Relaxed structures: amorphous SiO2/HfO2 with an oxide layer of 75% Nb and 25% In

Each slab has the added oxide between SiO2 below and HfO2 above. Learned potentials melted, quenched and relaxed it. DFT then relaxed only its middle, for up to 12 steps.

A slab (Hf24In2Nb6O114Si24), relaxed in r2SCAN:
170
Lattice="10.5 0 0 0 10.5 0 0 0 30" pbc="T T F"
O 1.498 8.148 5.341
O 9.318 9.075 5.443
O 4.139 8.991 5.471
O 6.758 9.815 5.711
O 3.448 6.298 5.761
Si 2.994 7.885 5.944
Si 0.307 8.926 6.133
O 0.81 10.486 6.236
Si 5.265 9.789 6.397
Si 8.231 9.89 6.37
O 5.073 0.924 6.572
O 8.931 0.849 6.761
O 4.364 3.748 6.802
O 0.397 2.699 7.014
Si 3.603 5.219 7.022
Si 0.012 1.104 7.124
Si 4.455 2.186 7.409
O 2.082 4.79 7.453
O 2.952 1.601 7.607
O 2.825 8.132 7.552
O 10.45 8.149 7.551
O 5.263 8.869 7.775
O 8.076 9.159 7.803
Si 1.056 3.74 8.122
O 4.382 6.175 8.13
O 8.307 6.559 8.222
Si 4.171 7.804 8.411
Si 9.045 8.014 8.38
O 0.596 0.721 8.622
O 5.297 2.321 8.808
Si 2.056 1.378 8.94
O 6.665 4.502 8.923
O 10.365 4.466 8.929
O 1.807 2.935 9.332
Si 7.543 5.781 9.402
Si 5.857 3.428 9.869
O 9.37 8.107 9.945
O 3.962 8.143 9.956
O 2.673 0.559 10.168
O 6.53 6.803 10.156
Si 10.103 4.673 10.491
O 8.653 5.395 10.541
O 4.551 3.801 10.818
O 6.971 3.116 11.029
O 10.01 3.26 11.245
O 0.771 5.536 11.199
Si 9.247 8.369 11.526
Si 3.829 8.179 11.566
O 9.482 9.948 11.662
Si 2.747 0.488 11.788
Si 6.559 6.96 11.779
O 2.544 7.307 11.964
O 7.836 7.88 12.146
O 3.637 9.686 12.138
O 5.189 7.661 12.243
O 3.606 1.749 12.299
Si 4.208 3.25 12.339
Si 1.15 6.62 12.344
O 6.602 5.492 12.428
O 10.44 7.673 12.372
O 1.309 0.366 12.521
Si 6.935 3.909 12.489
Si 9.755 3.062 12.832
Si 10.239 0.149 12.898
O 9.478 1.534 13.131
O 3.121 4.178 13.073
O 5.61 3.248 13.186
O 8.363 3.791 13.22
O 0.605 3.468 13.585
O 1.322 5.921 13.812
O 6.913 0.038 14.021
Si 1.847 4.382 14.041
O 9.813 9.882 14.258
Nb 5.206 0.127 14.993
O 4.152 1.613 15.265
Nb 8.319 10.458 15.354
O 4.433 6.396 15.473
O 4.324 9.125 15.483
O 2.179 4.156 15.617
O 7.242 4.633 15.765
O 1.607 1.276 15.982
O 8.384 1.782 16.012
O 9.818 4.154 15.98
O 7.797 8.828 16.093
Nb 5.654 5.442 16.426
O 6.285 0.331 16.452
In 0.688 5.476 16.668
Hf 3.095 2.574 16.765
O 9.61 6.924 16.767
Nb 8.432 3.489 16.901
O 9.808 10.068 16.879
O 4.788 3.884 16.988
Hf 3.829 7.821 17.102
O 2.1 6.801 17.278
O 2.229 9.418 17.442
Nb 1.083 0.292 17.459
Nb 8.952 8.338 17.624
O 5.468 6.691 17.766
O 4.416 1.696 18.212
O 1.933 1.936 18.288
O 9.509 3.017 18.415
O 7.213 4.672 18.362
O 4.656 9.196 18.365
Hf 5.853 0.308 18.468
O 6.994 2.079 18.718
O 0.549 5.157 18.716
O 7.788 10.107 18.775
O 7.704 7.641 18.907
O 10.485 8.292 18.942
Hf 5.517 3.491 19.095
O 3.47 3.904 19.184
O 0.08 0.463 19.258
Hf 1.47 6.863 19.351
O 3.458 7.182 19.401
Hf 8.793 1.443 19.563
Hf 7.344 5.966 19.978
Hf 3.125 1.922 20.059
O 2.721 0.002 20.203
O 5.637 5.059 20.431
Hf 3.925 8.944 20.392
O 5.604 10.321 20.419
Hf 0.078 4.13 20.494
O 9.007 5.336 20.626
Hf 7.313 9.16 20.637
Hf 0.028 9.444 20.678
O 4.983 2.482 20.793
In 3.622 5.175 20.89
O 1.61 5.562 20.927
O 9.163 2.679 21.03
O 5.69 7.814 21.03
O 1.75 8.218 20.991
O 8.8 0.054 21.067
O 1.674 2.754 21.063
O 8.985 8.039 21.102
O 0.162 3.969 22.697
O 3.662 3.965 22.7
O 7.144 3.968 22.702
O 0.161 9.22 22.702
O 3.646 9.212 22.697
O 7.165 9.214 22.702
O 0.156 1.446 22.9
O 3.655 1.436 22.884
O 7.15 1.442 22.89
O 0.161 6.692 22.889
O 3.659 6.688 22.891
O 7.162 6.692 22.899
Hf 1.909 2.559 23.181
Hf 5.401 2.561 23.185
Hf 8.903 2.557 23.182
Hf 1.909 7.81 23.183
Hf 5.408 7.803 23.181
Hf 8.912 7.811 23.189
Hf 0.161 5.225 24.28
Hf 3.658 5.221 24.284
Hf 7.157 5.221 24.286
Hf 0.157 10.473 24.286
Hf 3.653 10.472 24.278
Hf 7.153 10.475 24.28
O 8.906 3.932 24.648
O 5.403 9.181 24.645
O 1.91 1.124 24.709
O 5.4 1.122 24.709
O 8.899 1.122 24.708
O 1.91 3.932 24.652
O 5.403 3.929 24.663
O 1.908 6.374 24.71
O 5.407 6.371 24.711
O 8.913 6.372 24.712
O 1.905 9.181 24.658
O 8.911 9.183 24.66

A slab (Hf24In2Nb6O114Si24), relaxed in r2SCAN:
170
Lattice="10.5 0 0 0 10.5 0 0 0 30" pbc="T T F"
O 9.98 6.447 5.385
O 8.835 9.25 5.406
O 1.002 4.284 5.731
O 8.344 1.584 5.813
Si 9.176 7.733 6.024
O 3.7 4.014 6.149
O 8.813 4.104 6.127
O 4.013 0.08 6.187
Si 10.143 5.045 6.226
O 7.734 7.048 6.216
O 5.351 8.254 6.18
Si 8.335 0.041 6.335
O 2.123 1.965 6.252
O 6.27 3.27 6.397
Si 7.845 2.907 6.648
Si 2.203 3.553 6.557
O 1.362 9.98 6.611
O 6.756 10.362 6.674
Si 2.582 0.539 6.839
O 5.545 5.747 6.767
Si 5.262 9.753 6.803
Si 6.294 7.138 6.897
Si 5.084 4.227 6.965
O 10.095 8.07 7.321
O 9.394 0.018 7.59
Si 0.196 9.522 7.676
O 10.331 5.324 7.828
O 1.98 3.914 8.145
O 7.871 2.614 8.263
O 2.798 0.661 8.439
O 6.611 7.559 8.444
O 4.989 9.603 8.39
O 4.756 4.007 8.535
Si 0.583 4.335 8.875
O 10.26 2.956 9.047
O 0.914 9.46 9.125
Si 6.092 8.802 9.276
Si 8.801 2.567 9.595
O 7.418 9.637 9.562
Si 2.317 10.137 9.681
Si 4.282 4.358 10.052
O 0.566 5.234 10.226
O 3.954 5.985 10.246
O 3.013 8.704 10.179
O 8.899 1.11 10.3
O 3.04 3.396 10.529
O 5.462 8.194 10.603
Si 7.629 0.22 10.723
O 6.273 1.12 10.7
O 8.327 3.52 10.824
Si 3.987 7.549 10.824
O 2.321 0.717 10.906
O 5.52 3.815 10.979
O 9.268 6.949 11.546
Si 2.824 2.138 11.594
Si 10.484 5.788 11.631
Si 5.763 2.344 11.667
O 7.951 9.829 12.051
O 4.319 1.873 12.233
O 3.916 7.512 12.435
Si 8.344 3.447 12.494
O 9.838 4.527 12.477
O 1.196 6.152 12.621
O 6.998 2.445 12.7
O 1.773 2.605 12.705
Nb 8.396 8.111 12.758
O 6.528 7.78 13.117
O 7.599 4.643 13.424
O 9.976 8.881 13.474
O 9.324 2.495 13.572
In 1.274 4.333 13.614
Si 4.979 7.708 13.638
O 2.059 9.235 14.121
O 8.627 6.981 14.394
O 4.617 9.074 14.47
O 4.762 6.417 14.598
Si 0.526 9.346 14.589
O 0.242 0.409 14.89
Nb 8.421 5.286 14.95
Si 3.287 9.827 15.017
O 3.331 0.918 15.057
Nb 9.593 1.822 15.276
O 2.413 4.135 15.375
O 10.261 4.982 15.366
O 8.184 0.547 15.678
O 8.148 3.243 15.923
O 0.372 8.565 16.023
Hf 3.925 5.502 16.069
O 7.072 8.231 16.2
O 7.016 5.441 16.259
In 2.896 2.304 16.441
O 0.427 2.623 16.373
O 4.93 3.561 16.398
O 2.154 6.486 16.423
O 2.932 9.341 16.594
O 5.396 0.168 16.808
Nb 7.141 9.932 16.822
Nb 6.67 3.475 17.081
Hf 0.903 4.718 17.076
Nb 1.5 8.053 17.468
O 4.754 6.323 17.589
Hf 6.681 6.867 17.785
O 2.528 3.868 17.936
O 8.7 6.769 18.118
O 6.777 1.962 18.215
O 8.39 9.96 18.228
Hf 4.168 10.091 18.26
O 3.346 1.436 18.436
O 5.993 8.786 18.416
O 1.035 6.402 18.5
O 10.176 4.239 18.589
O 6.728 4.539 18.657
O 2.935 8.454 18.84
O 0.208 8.762 18.806
O 9.986 1.423 19.663
Hf 9.827 6.834 19.667
Hf 3.085 3.287 19.834
O 6.536 6.755 19.897
Hf 9.47 10.066 19.865
O 5.158 0.021 20.019
O 3.494 5.185 20.033
Hf 6.444 1.568 20.155
Hf 9.929 3.302 20.253
Hf 2.975 7.034 20.321
Hf 6.434 8.813 20.405
O 7.665 0.083 20.643
Hf 6.908 4.968 20.605
O 8.806 5.308 20.606
O 4.906 2.808 20.743
O 8.52 8.195 20.699
O 7.923 2.908 20.825
O 1.365 2.997 20.793
O 1.143 7.386 20.93
O 4.646 7.96 20.969
O 2.976 4.069 22.517
O 6.481 4.074 22.519
O 9.978 4.071 22.514
O 2.992 9.323 22.525
O 6.487 9.325 22.529
O 9.983 9.32 22.526
O 2.983 1.547 22.715
O 9.983 1.546 22.708
O 6.483 1.55 22.721
O 2.983 6.8 22.712
O 6.482 6.801 22.719
O 9.983 6.799 22.712
Hf 1.232 2.664 22.999
Hf 4.732 2.665 23.005
Hf 8.234 2.665 23.002
Hf 1.233 7.915 23.007
Hf 4.734 7.917 23.011
Hf 8.234 7.919 23.012
Hf 2.984 0.081 24.106
Hf 6.484 0.083 24.11
Hf 9.985 0.083 24.104
Hf 2.979 5.329 24.098
Hf 6.481 5.33 24.103
Hf 9.98 5.329 24.097
O 1.231 1.233 24.53
O 4.731 1.232 24.535
O 8.238 1.234 24.532
O 1.229 4.04 24.467
O 4.73 4.04 24.473
O 8.232 4.041 24.471
O 1.232 6.479 24.528
O 4.728 6.479 24.534
O 8.233 6.48 24.532
O 1.236 9.291 24.476
O 4.735 9.293 24.481
O 8.235 9.292 24.484

A slab (Hf24In2Nb6O114Si24), relaxed in r2SCAN:
170
Lattice="10.5 0 0 0 10.5 0 0 0 30" pbc="T T F"
O 6.786 10.088 5.439
O 9.535 0.22 5.644
O 4.285 0.281 5.632
O 1.712 0.873 5.567
O 4.627 8.132 5.698
O 4.343 5.45 5.946
O 7.779 2.079 5.998
O 3.583 2.873 5.991
O 2.183 6.984 6.014
Si 5.308 9.598 6.05
Si 8.001 0.454 6.177
Si 3.167 1.306 6.2
O 9.868 6.897 6.323
Si 0.483 0.132 6.379
Si 3.774 6.914 6.41
O 8.024 4.979 6.59
O 0.832 9.074 6.652
Si 4.42 4.039 6.774
Si 0.841 7.464 6.801
Si 7.532 3.424 6.922
O 5.934 3.531 6.98
Si 8.569 6.41 7.213
O 7.524 7.674 7.455
O 5.565 9.463 7.647
O 7.997 10.326 7.706
O 0.487 0.898 7.826
O 3.092 1.121 7.805
O 3.866 6.94 8.054
Si 7.041 9.083 8.208
O 8.294 2.97 8.274
O 3.903 4.361 8.288
O 1.005 6.893 8.325
O 9.058 6.115 8.723
Si 1.804 0.98 8.77
Si 3.947 5.738 9.161
Si 0.021 6.148 9.346
O 0.395 4.6 9.421
O 1.705 2.413 9.485
O 6.842 8.657 9.736
O 5.439 6.128 9.773
Si 8.261 2.761 9.875
O 2.159 0.012 10.051
O 7.146 1.623 10.285
Si 0.645 3.278 10.283
O 2.876 5.679 10.379
O 9.757 2.424 10.45
O 7.89 4.191 10.501
Si 6.254 7.327 10.504
O 10.45 6.929 10.744
O 7.57 6.712 11.189
O 1.363 3.788 11.639
O 5.29 7.925 11.634
Si 6.253 1.453 11.654
O 4.763 1.959 11.663
Si 7.882 5.232 11.713
Si 2.322 10.378 11.682
Si 2.397 5.072 11.845
O 1.258 9.202 12.03
O 3.762 9.862 12.233
Si 10.431 6.535 12.312
O 6.325 10.367 12.3
O 9.322 5.343 12.492
Si 5.169 9.189 12.601
O 1.989 1.143 12.69
O 3.602 4.59 12.732
O 6.706 4.743 12.687
O 1.452 6.129 12.659
O 7.223 2.172 12.77
In 3.591 2.638 13.257
O 10.019 7.787 13.276
O 9.975 0.059 13.396
Si 0.36 9.156 13.361
In 8.028 0.653 13.881
O 5.35 8.608 14.104
Nb 6.821 3.757 14.29
O 5.211 3.092 14.624
Hf 0.962 1.06 14.702
O 1.332 9.439 14.667
O 2.521 2.277 15.028
O 7.615 9.589 15.029
O 8.069 2.479 15.06
O 7.253 5.343 15.226
O 4.33 6.629 15.603
Si 5.175 8.039 15.62
O 0.104 2.627 15.661
O 9.79 0.278 16.135
O 4.101 9.131 16.238
O 9.116 7.734 16.275
O 1.777 0.632 16.614
O 2.31 4.465 16.552
Nb 8.553 9.474 16.617
O 6.447 7.782 16.655
Nb 2.271 9.253 16.68
Hf 8.038 6.154 16.826
O 1.446 7.634 16.761
Hf 8.96 2.304 16.933
Nb 1.738 2.724 16.993
O 7.502 0.786 17.123
Nb 3.787 5.584 17.087
O 8.111 4.122 17.339
O 5.144 4.416 17.341
O 0.141 2.591 18.177
O 9.911 6.26 18.329
O 2.881 2.513 18.409
O 4.603 6.753 18.428
O 10.39 9.044 18.427
O 2.505 9.154 18.535
O 2.308 6.015 18.62
O 7.832 9.228 18.579
O 7.253 6.052 18.729
Nb 0.863 7.435 18.819
Hf 6.606 3.93 18.935
Hf 6.74 0.622 18.968
O 8.112 2.305 18.986
O 5.258 9.728 19.123
Hf 6.237 7.836 19.201
O 5.512 2.16 19.283
O 4.963 4.478 20.045
Hf 3.722 2.666 20.222
Hf 9.008 5.872 20.219
Hf 3.631 6.006 20.244
Hf 3.599 9.362 20.243
Hf 9.274 9.432 20.229
Hf 9.645 2.502 20.276
O 10.303 0.623 20.389
O 10.262 4.356 20.405
O 10.284 7.56 20.479
O 7.662 4.271 20.648
O 2.328 7.71 20.625
O 7.657 0.358 20.691
O 2.983 0.738 20.661
O 4.915 7.691 20.678
O 7.697 7.704 20.675
O 2.559 4.216 20.751
O 3.656 2.441 22.348
O 8.907 2.437 22.344
O 3.657 5.94 22.347
O 8.906 5.936 22.345
O 3.656 9.438 22.347
O 8.906 9.436 22.345
O 1.128 2.437 22.544
O 6.379 2.437 22.542
O 1.129 5.939 22.542
O 6.377 5.937 22.54
O 1.128 9.439 22.543
O 6.377 9.437 22.541
Hf 2.24 0.689 22.831
Hf 7.491 0.687 22.827
Hf 2.241 4.19 22.831
Hf 7.492 4.187 22.827
Hf 2.242 7.689 22.83
Hf 7.491 7.688 22.828
Hf 4.906 2.437 23.932
Hf 10.154 2.437 23.931
Hf 4.904 5.936 23.931
Hf 10.153 5.936 23.93
Hf 4.905 9.436 23.932
Hf 10.155 9.436 23.932
O 3.607 0.69 24.305
O 8.856 0.69 24.302
O 3.607 4.194 24.307
O 8.857 4.189 24.303
O 3.608 7.69 24.306
O 8.857 7.688 24.303
O 0.799 0.686 24.355
O 6.049 0.687 24.354
O 0.798 4.187 24.353
O 6.049 4.186 24.353
O 0.799 7.687 24.355
O 6.05 7.686 24.351

A slab (Hf24In2Nb6O114Si24), relaxed in r2SCAN:
170
Lattice="10.5 0 0 0 10.5 0 0 0 29" pbc="T T F"
O 7.659 10.104 5.045
O 9.969 1.146 5.142
O 10.209 9.089 5.055
O 5.078 9.391 5.12
O 5.818 1.536 5.16
O 4.571 6.675 5.236
O 2.568 8.235 5.255
O 1.618 2.688 5.405
Si 6.171 0 5.621
O 4.926 4.071 5.607
O 2.42 5.132 5.646
Si 9.177 10.267 5.575
Si 4.148 8.184 5.709
O 7.561 3.459 5.795
Si 1.2 8.951 5.769
O 1.77 10.483 5.781
Si 0.911 1.338 5.911
Si 6.017 2.934 5.999
Si 4.015 5.354 6.024
Si 1.333 4.062 6.24
O 10.188 4.301 6.247
Si 8.727 3.839 6.884
O 0.701 8.116 7.073
O 9.097 10.41 7.215
O 6.209 0.022 7.251
O 4.386 8.223 7.332
O 0.667 1.459 7.511
O 5.759 2.565 7.57
O 4.184 5.686 7.633
O 8.077 5.046 7.745
O 1.819 3.884 7.762
O 8.884 2.545 7.857
Si 9.695 1.157 8.101
Si 5.887 1.155 8.361
Si 4.749 7.035 8.392
O 6.361 6.863 8.602
Si 0.97 7.788 8.608
O 9.494 7.259 8.738
Si 8.083 6.352 8.803
O 1.588 6.314 8.882
Si 1.767 4.704 9.149
O 4.509 0.881 9.172
O 7.065 1.13 9.465
O 1.704 8.841 9.51
O 9.838 0.732 9.612
O 3.989 7.461 9.799
O 0.484 4.176 10.003
O 3.091 4.364 10.036
O 8.079 5.837 10.356
Si 2.909 8.409 10.573
Si 4.212 0.72 10.758
O 3.514 9.815 11.043
Si 6.984 1.313 11.077
Si 9.839 0.784 11.205
O 3.295 1.956 11.263
O 6.852 2.884 11.392
Si 3.223 3.582 11.463
O 5.609 0.631 11.59
Si 0.325 3.745 11.566
O 8.304 0.655 11.728
O 10.435 2.184 11.729
O 0.24 10.03 11.663
Si 8.368 5.653 11.927
O 2.169 7.839 11.903
O 1.816 3.905 12.241
O 4.568 4.011 12.241
O 9.636 4.639 12.197
Si 6.147 3.745 12.584
O 6.993 5.113 12.59
O 8.75 7.022 12.749
Nb 0.863 8.936 13.079
O 2.025 10.165 13.787
O 9.762 9.177 13.949
O 6.318 2.972 13.99
O 4.604 6.575 14.233
O 1.294 7.496 14.475
Nb 8.425 7.814 14.493
In 3.328 8.052 14.694
O 7.175 9.14 14.8
O 1.092 2.203 14.882
O 7.204 6.457 14.994
Nb 2.596 1.102 15.107
O 4.182 9.911 15.115
O 4.073 2.192 15.4
O 0.346 4.773 15.441
Si 5.641 6.324 15.456
Hf 5.926 2.919 15.904
Nb 10.039 3.012 15.92
O 5.461 4.843 16.071
O 9.472 7.518 16.081
O 8.3 3.765 16.198
Hf 5.818 9.624 16.198
O 9.375 1.255 16.273
Hf 0.769 6.437 16.256
O 5.399 7.608 16.481
O 6.553 1.001 16.641
O 2.139 0.488 16.705
O 2.61 7.507 16.709
O 10.402 3.265 17.718
Hf 8.4 0.663 17.879
O 1.898 5.417 17.944
O 7.194 9.335 17.942
O 4.947 3.043 17.951
O 9.973 6.096 18.002
O 4.534 9.547 17.993
O 9.673 9.508 18.093
O 7.39 6.058 18.183
O 2.396 2.667 18.303
O 4.365 6.004 18.347
O 7.698 2.571 18.401
Hf 8.611 4.383 18.364
Hf 8.708 7.752 18.405
Nb 3.436 7.868 18.401
In 3.234 0.723 18.467
Nb 3.491 4.268 18.628
O 2.087 9.289 18.67
O 9.992 1.099 19.337
Hf 0.767 2.63 19.601
Hf 0.788 5.973 19.647
Hf 6.097 2.541 19.651
Hf 5.992 6.07 19.669
Hf 6.009 9.618 19.651
Hf 0.461 9.764 19.667
O 4.871 0.88 19.751
O 10.209 7.794 19.847
O 4.931 7.874 19.807
O 10.036 4.302 19.917
O 7.365 0.665 20.042
O 2.397 7.27 19.985
O 4.778 4.259 20.082
O 7.317 4.364 20.085
O 7.447 7.817 20.09
O 1.908 0.857 20.157
O 2.168 4.316 20.163
O 0.971 2.53 21.763
O 6.222 2.532 21.767
O 0.976 6.033 21.765
O 6.225 6.031 21.766
O 0.974 9.535 21.766
O 6.225 9.534 21.767
O 3.5 2.532 21.965
O 8.75 2.531 21.962
O 3.503 6.03 21.964
O 8.753 6.031 21.96
O 3.502 9.532 21.963
O 8.751 9.532 21.97
Hf 2.389 0.78 22.248
Hf 2.389 4.281 22.25
Hf 7.638 4.281 22.249
Hf 2.391 7.781 22.249
Hf 7.639 0.781 22.252
Hf 7.64 7.781 22.251
Hf 4.974 2.531 23.354
Hf 10.226 2.53 23.35
Hf 4.977 6.03 23.353
Hf 10.225 6.03 23.351
Hf 4.976 9.531 23.352
Hf 10.229 9.53 23.354
O 1.024 0.782 23.723
O 6.272 0.783 23.725
O 1.021 4.281 23.721
O 6.272 4.28 23.723
O 1.023 7.782 23.722
O 6.273 7.779 23.724
O 3.831 0.782 23.776
O 9.083 0.783 23.778
O 3.83 4.282 23.778
O 9.081 4.281 23.773
O 3.833 7.782 23.775
O 9.082 7.778 23.777

A slab (Hf24In2Nb6O114Si24), relaxed in r2SCAN:
170
Lattice="10.5 0 0 0 10.5 0 0 0 30" pbc="T T F"
O 7.376 3.233 5.288
O 6.539 0.26 5.696
Si 7.037 1.801 6.073
O 9.09 5.178 6.189
O 6.461 5.6 6.242
Si 7.638 4.477 6.329
O 8.537 1.467 6.601
O 4.227 7.091 6.702
O 10.352 9.984 6.658
O 5.668 2.308 6.813
O 6.605 8.215 6.761
O 0.634 2.072 6.881
O 10.481 7.232 6.917
Si 6.073 9.755 6.913
O 4.453 9.65 7.05
Si 5.798 6.813 7.071
Si 9.944 0.983 7.188
O 2.06 8.692 7.183
O 3.15 3.108 7.278
O 0.946 4.693 7.29
Si 10.15 5.696 7.314
Si 0.469 8.68 7.434
Si 3.575 8.362 7.52
Si 1.544 3.213 7.619
O 7.687 3.846 7.827
Si 4.573 2.698 7.939
O 6.627 10.364 8.329
O 5.784 6.479 8.679
O 9.738 0.863 8.788
O 9.519 5.755 8.807
O 4.537 1.378 8.895
O 5.279 3.87 8.854
O 0.088 8.867 9.016
O 3.736 7.984 9.109
O 1.504 2.949 9.207
Si 6.876 3.673 9.212
Si 5.978 0.838 9.46
O 6.984 2.11 9.585
Si 0.104 2.055 9.708
O 9.55 3.241 9.851
Si 4.937 7.198 9.872
Si 9.206 4.818 10.091
O 7.569 4.702 10.272
Si 9.743 8.842 10.377
O 6.083 8.142 10.525
O 8.86 7.45 10.556
O 8.346 9.702 10.743
O 5.83 0.347 10.998
O 4.203 6.38 11.04
O 0.5 1.323 11.086
Si 7.556 8.284 11.12
O 10.14 5.269 11.292
O 0.291 9.243 11.554
Si 0.645 0.181 12.219
O 2.129 5.138 12.207
O 7.499 2.099 12.349
Si 6.275 1.074 12.399
Si 3.645 5.68 12.39
O 4.719 4.473 12.613
Si 0.538 4.961 12.6
O 7.447 7.891 12.696
O 4.913 1.826 12.95
O 2.069 0.116 12.994
O 0.166 3.513 13.197
O 6.71 10.36 13.434
O 10.248 0.513 13.566
In 9.088 2.314 13.582
O 0.148 6.135 13.637
Si 4.697 3.257 13.671
O 3.708 6.698 13.695
Nb 7.262 8.793 14.337
O 3.268 3.556 14.435
O 5.793 3.375 14.844
Nb 1.603 0.135 14.893
O 5.671 8.322 15.129
O 8.798 7.839 15.216
O 3.084 9.482 15.294
O 8.091 2.223 15.383
Nb 3.394 7.513 15.418
Hf 10.294 6.245 15.522
O 1.927 1.688 15.612
O 1.64 7.312 15.572
O 8.877 4.873 15.815
Si 6.524 2.345 15.867
O 0.134 9.919 16.049
O 7.691 9.918 15.973
O 5.694 0.995 16.149
Nb 2.718 3.934 16.183
O 1.024 4.668 16.169
O 3.525 5.674 16.535
Nb 9.206 9.115 16.873
Hf 5.616 9.607 16.912
O 10.038 2.343 17.203
O 6.855 3.215 17.222
Nb 8.727 3.597 17.157
O 4.154 8.02 17.202
O 10.146 7.443 17.35
O 3.738 2.905 17.361
O 6.936 8.492 17.914
O 9.092 4.862 18.628
O 9.301 10.011 18.587
O 4.862 10.48 18.602
Hf 3.575 6.637 18.683
O 1.805 5.522 18.846
O 1.902 0.331 18.858
O 1.751 2.834 18.919
O 5.373 5.548 18.875
In 0.063 1.54 19.049
Hf 3.487 1.743 18.994
O 8.396 2.34 19.234
Hf 0.26 6.883 19.285
O 2.092 7.991 19.282
O 5.56 2.401 19.397
Hf 6.77 7.078 19.438
O 8.772 7.425 19.541
O 4.814 7.904 19.813
Si 7.005 2.022 19.995
Hf 1.788 4.18 20.413
Hf 1.742 9.641 20.425
Hf 5.328 9.699 20.42
Hf 8.904 4.152 20.527
Hf 5.244 4.291 20.495
Hf 8.918 9.257 20.496
O 3.547 3.072 20.6
O 7.039 0.551 20.714
O 0.019 3.069 20.716
O 3.569 5.608 20.827
O 0.171 8.319 20.768
O 7.005 8.565 20.819
O 3.56 0.183 20.91
O 0.005 0.309 20.863
O 0.044 5.596 20.885
O 7.04 5.659 20.905
O 7.074 3.196 21.115
O 1.81 4.511 22.578
O 5.303 4.511 22.577
O 8.806 4.516 22.572
O 1.804 9.762 22.575
O 5.312 9.763 22.573
O 8.803 9.764 22.575
O 1.805 1.787 22.775
O 5.309 1.787 22.768
O 8.807 1.792 22.759
O 1.809 7.037 22.77
O 5.306 7.039 22.767
O 8.806 7.039 22.768
Hf 0.054 0.674 23.059
Hf 3.556 0.674 23.058
Hf 7.059 0.671 23.057
Hf 0.056 5.925 23.058
Hf 3.557 5.922 23.063
Hf 7.055 5.923 23.058
Hf 1.806 3.26 24.162
Hf 5.308 3.256 24.16
Hf 8.806 3.258 24.154
Hf 1.807 8.508 24.158
Hf 5.308 8.508 24.158
Hf 8.806 8.509 24.159
O 3.556 4.55 24.536
O 7.055 4.549 24.528
O 0.055 4.552 24.529
O 0.051 9.801 24.53
O 3.557 9.801 24.527
O 7.056 9.8 24.533
O 0.052 2.11 24.585
O 3.558 2.109 24.586
O 7.061 2.107 24.583
O 0.056 7.36 24.584
O 3.558 7.36 24.586
O 7.055 7.358 24.585
